Relaxed point defects in SiCu2Se3 (Cc)

Each is one defect in a periodic cell, named by the atoms that it adds and removes. Nearby atoms may have rearranged, and its site needn't be the most stable one. Unless it was free, the lattice is the bulk crystal's, which may come from another functional.

One interstitial H atom (Cu24HSe36Si12, charge +1), loosely relaxed in r2SCAN+rVV10:
73
Lattice="5.8116 -9.9643 0.0026 5.8116 9.9643 0.0026 -0.0165 0 12.6854" pbc="T T T"
Cu 2.019 2.272 0.011
Cu 3.834 5.645 0.016
Se 5.837 -4.414 2.266
Se 7.716 -1.148 2.342
Se 5.839 2.2 2.266
Se 5.725 8.955 2.31
Se 3.717 -1.093 2.371
Se 1.94 2.216 2.388
Se 9.592 2.296 2.379
Se 3.8 5.576 2.395
Se 7.727 5.553 2.368
Si 7.754 -3.299 3.017
Si 1.896 0.06 3.021
Si 7.715 3.402 3.001
Cu 5.783 -6.685 3.202
Cu 3.893 -3.35 3.192
Cu 5.72 -0.112 3.179
Cu 3.908 3.305 3.187
Cu 5.763 6.67 3.192
Cu 9.428 0.153 3.441
H 8.285 0.713 4.427
Se 7.688 -3.404 5.392
Se 1.941 -0.071 5.41
Se 7.713 3.277 5.381
Se 5.829 -6.723 5.586
Se 3.938 -3.401 5.555
Se 5.793 -0.106 5.57
Se 3.943 3.241 5.553
Se 5.871 6.521 5.579
Se 9.982 -0.265 5.718
Cu 7.93 0.93 5.991
Si 5.786 -2.287 6.202
Si 5.78 4.361 6.218
Si 5.908 -8.866 6.26
Cu 3.829 -5.676 6.361
Cu 7.809 -5.611 6.358
Cu 2.002 -2.281 6.36
Cu 3.841 0.984 6.384
Cu 9.652 -2.619 6.456
Se 7.767 1.084 8.523
Se 5.887 -8.891 8.648
Se 5.852 -2.274 8.612
Se 5.852 4.38 8.627
Se 3.798 -5.588 8.729
Se 7.733 -5.572 8.725
Se 1.916 -2.238 8.726
Se 9.599 -2.296 8.784
Se 3.814 1.035 8.756
Si 7.778 3.215 9.313
Si 7.754 -3.426 9.387
Si 1.975 -0.093 9.398
Cu 3.895 -3.302 9.524
Cu 5.864 0.025 9.498
Cu 9.692 0.03 9.464
Cu 3.9 3.325 9.526
Cu 5.774 -6.62 9.574
Cu 5.784 6.656 9.586
Se 7.687 3.338 11.702
Se 7.679 -3.295 11.76
Se 1.859 0.046 11.771
Se 9.732 0.041 11.841
Se 5.802 -6.618 11.949
Se 3.932 -3.274 11.892
Se 5.81 0.039 11.887
Se 3.937 3.368 11.892
Se 5.813 6.69 11.964
Si 5.766 -4.43 12.528
Si 5.777 2.216 12.515
Si 5.748 8.874 12.547
Cu 3.815 -0.986 12.684
Cu 7.804 -1.047 12.657
Cu 9.614 2.287 12.684
Cu 7.818 5.568 12.675

One interstitial H atom (Cu24HSe36Si12, charge -1), loosely relaxed in r2SCAN+rVV10:
73
Lattice="5.8116 -9.9643 0.0026 5.8116 9.9643 0.0026 -0.0165 0 12.6854" pbc="T T T"
Cu 2.015 2.272 0.001
Cu 9.647 2.344 0.018
Cu 7.824 5.597 0.009
Cu 3.835 5.668 0.014
Se 5.82 -4.361 2.256
Se 7.684 -1.127 2.292
Se 5.866 2.25 2.266
Se 5.836 8.88 2.268
Se 3.801 -1.052 2.354
Se 1.961 2.22 2.369
Se 9.616 2.264 2.4
Se 7.745 5.544 2.383
Se 3.772 5.581 2.394
Si 7.737 -3.251 3.014
Si 1.967 0.051 3.046
Si 7.777 3.386 3.021
Cu 5.812 -6.562 3.19
Cu 3.866 -3.283 3.201
Cu 9.571 -0.07 3.195
Cu 5.774 -0.031 3.197
Cu 3.91 3.301 3.186
Cu 5.766 6.613 3.188
H 5.787 -8.887 3.88
Si 5.725 -8.877 5.369
Se 7.69 -3.372 5.395
Se 1.942 -0.098 5.401
Se 7.699 3.264 5.408
Se 5.819 -6.614 5.586
Se 3.931 -3.38 5.565
Se 5.812 -0.064 5.576
Se 9.646 -0.137 5.59
Se 3.946 3.246 5.555
Se 5.839 6.565 5.577
Si 5.776 -2.24 6.193
Si 5.782 4.391 6.191
Cu 7.828 -5.592 6.349
Cu 3.805 -5.668 6.375
Cu 9.65 -2.422 6.382
Cu 1.989 -2.283 6.388
Cu 3.825 0.972 6.39
Cu 7.765 1.07 6.379
Se 5.897 -8.875 8.516
Se 5.85 -2.253 8.611
Se 5.854 4.395 8.611
Se 7.741 -5.549 8.721
Se 3.807 -5.594 8.755
Se 1.927 -2.198 8.752
Se 9.595 -2.225 8.754
Se 3.771 1.051 8.763
Se 7.768 1.085 8.752
Si 7.779 -3.396 9.351
Si 1.852 -0.008 9.365
Si 7.772 3.246 9.362
Cu 5.806 -6.703 9.539
Cu 3.895 -3.299 9.524
Cu 5.772 0.031 9.532
Cu 9.836 0.104 9.543
Cu 3.905 3.339 9.523
Cu 5.769 6.676 9.532
Se 7.683 -3.283 11.729
Se 7.686 3.375 11.748
Se 1.873 0.045 11.766
Se 5.817 -6.584 11.925
Se 3.932 -3.26 11.889
Se 5.801 0.065 11.912
Se 9.754 0.056 11.91
Se 3.936 3.388 11.895
Se 5.814 6.695 11.925
Si 5.771 -4.407 12.522
Si 5.776 2.24 12.525
Si 5.785 8.876 12.546
Cu 7.792 -1.051 12.602
Cu 3.816 -0.979 12.683

One interstitial H atom (Cu24HSe36Si12, atomic moments summing to 0.8 μB), loosely relaxed in r2SCAN+rVV10:
73
Lattice="5.8116 -9.9643 0.0026 5.8116 9.9643 0.0026 -0.0165 0 12.6854" pbc="T T T"
Cu 9.657 2.28 0.009
Cu 3.861 5.621 0.044
Cu 3.932 -0.979 0.101
Se 7.757 -1.252 2.213
Se 5.869 2.303 2.233
Se 5.848 -4.474 2.288
Se 5.852 8.938 2.262
Se 1.985 2.181 2.374
Se 9.594 2.294 2.386
Se 3.842 5.566 2.421
Se 7.789 5.623 2.371
Se 3.966 -0.96 2.473
Si 7.763 -3.342 3.02
Si 1.999 0.019 3
Si 7.767 3.475 3.003
Cu 5.822 -6.761 3.193
Cu 3.956 -3.253 3.186
Cu 3.91 3.306 3.194
Cu 5.813 6.684 3.191
Cu 6.12 0.087 3.384
Cu 8.922 0.339 3.548
H 7.499 0.824 4.15
Se 7.689 -3.413 5.405
Se 1.908 -0.108 5.393
Se 7.707 3.325 5.393
Se 5.817 -6.77 5.574
Se 3.912 -3.467 5.554
Se 9.86 -0.224 5.628
Se 3.945 3.225 5.559
Se 5.82 6.55 5.584
Se 5.666 -0.185 5.741
Cu 7.789 0.941 5.927
Si 5.826 -8.937 6.194
Si 5.742 -2.364 6.245
Si 5.777 4.384 6.2
Cu 7.785 -5.643 6.336
Cu 3.843 -5.718 6.388
Cu 9.624 -2.511 6.449
Cu 1.989 -2.322 6.361
Cu 3.722 0.996 6.442
Se 7.776 1.108 8.519
Se 5.876 -8.946 8.613
Se 5.862 4.374 8.615
Se 7.744 -5.594 8.706
Se 5.861 -2.313 8.652
Se 1.956 -2.248 8.729
Se 3.827 -5.607 8.752
Se 9.604 -2.301 8.79
Se 3.81 1.04 8.79
Si 7.79 3.212 9.324
Si 7.774 -3.456 9.387
Si 1.979 -0.101 9.401
Cu 5.805 -6.683 9.546
Cu 5.882 0.025 9.461
Cu 9.672 0.025 9.48
Cu 3.909 3.336 9.53
Cu 5.807 6.649 9.55
Cu 3.906 -3.336 9.573
Se 7.723 3.355 11.715
Se 7.711 -3.336 11.756
Se 1.937 0.005 11.781
Se 5.818 -6.622 11.927
Se 3.961 -3.266 11.936
Se 9.796 0.031 11.853
Se 5.836 0.074 11.855
Se 3.94 3.36 11.889
Se 5.817 6.678 11.927
Si 5.789 -4.447 12.547
Cu 7.817 -1.051 12.518
Si 5.808 2.247 12.502
Si 5.822 8.853 12.56
Cu 2.003 2.251 12.684
Cu 7.811 5.589 12.678
